Relaxed crystal structures

Rh2TeO6 (P42/mnm), relaxed in r2SCAN:
{"group": "P4_2/mnm", "cell": {"a": 4.585, "c": 9.327}, "sites": [["Te", "2a", 0, 0, 0], ["Rh", "4e", 0, 0, 0.3331], ["O", "4f", 0.3017, 0.3017, 0], ["O", "8j", 0.3094, 0.3094, 0.3373]]}

Rh2TeO6 (Pnnm), relaxed in r2SCAN:
{"group": "Pnnm", "cell": {"a": 4.504, "b": 4.655, "c": 9.29}, "sites": [["Te", "2a", 0, 0, 0], ["Rh", "4e", 0, 0, 0.3329], ["O", "4g", 0.2692, 0.3345, 0], ["O", "8h", 0.275, 0.3405, 0.3368]]}

CaAu2O6 (P-31m), relaxed in r2SCAN:
{"group": "P-31m", "cell": {"a": 5.238, "c": 5}, "sites": [["Ca", "1a", 0, 0, 0], ["Au", "2d", "1/3", "2/3", 0.5], ["O", "6k", 0.3583, 0, 0.2845]]}

CaAu2O6 (P42/mnm), relaxed in r2SCAN:
{"group": "P4_2/mnm", "cell": {"a": 4.743, "c": 9.892}, "sites": [["Ca", "2a", 0, 0, 0], ["Au", "4e", 0, 0, 0.33], ["O", "4f", 0.3266, 0.3266, 0], ["O", "8j", 0.3001, 0.3001, 0.3267]]}

Pt2TiO6 (Pbcn), relaxed in r2SCAN:
{"group": "Pbcn", "cell": {"a": 4.436, "b": 16.808, "c": 5.118}, "sites": [["Pt", "4c", 0, 0.0485, 0.25], ["Ti", "4c", 0, 0.3809, 0.25], ["Pt", "4c", 0, 0.7141, 0.25], ["O", "8d", 0.2668, 0.1282, 0.4304], ["O", "8d", 0.2644, 0.4611, 0.4155], ["O", "8d", 0.2597, 0.7976, 0.4175]]}

Bi2NiO6 (Pbcn), relaxed in r2SCAN:
{"group": "Pbcn", "cell": {"a": 4.782, "b": 17.445, "c": 5.323}, "sites": [["Bi", "4c", 0, 0.0538, 0.25], ["Ni", "4c", 0, 0.3861, 0.25], ["Bi", "4c", 0, 0.7203, 0.25], ["O", "8d", 0.2706, 0.1318, 0.4333], ["O", "8d", 0.2615, 0.4619, 0.4188], ["O", "8d", 0.2691, 0.8006, 0.4159]]}

PbPt2O6 (Pbcn), relaxed in r2SCAN:
{"group": "Pbcn", "cell": {"a": 4.605, "b": 17.152, "c": 5.342}, "sites": [["Pt", "4c", 0, 0.0502, 0.25], ["Pb", "4c", 0, 0.3845, 0.25], ["Pt", "4c", 0, 0.7155, 0.25], ["O", "8d", 0.252, 0.1333, 0.4134], ["O", "8d", 0.2724, 0.4691, 0.4335], ["O", "8d", 0.2487, 0.7951, 0.4378]]}
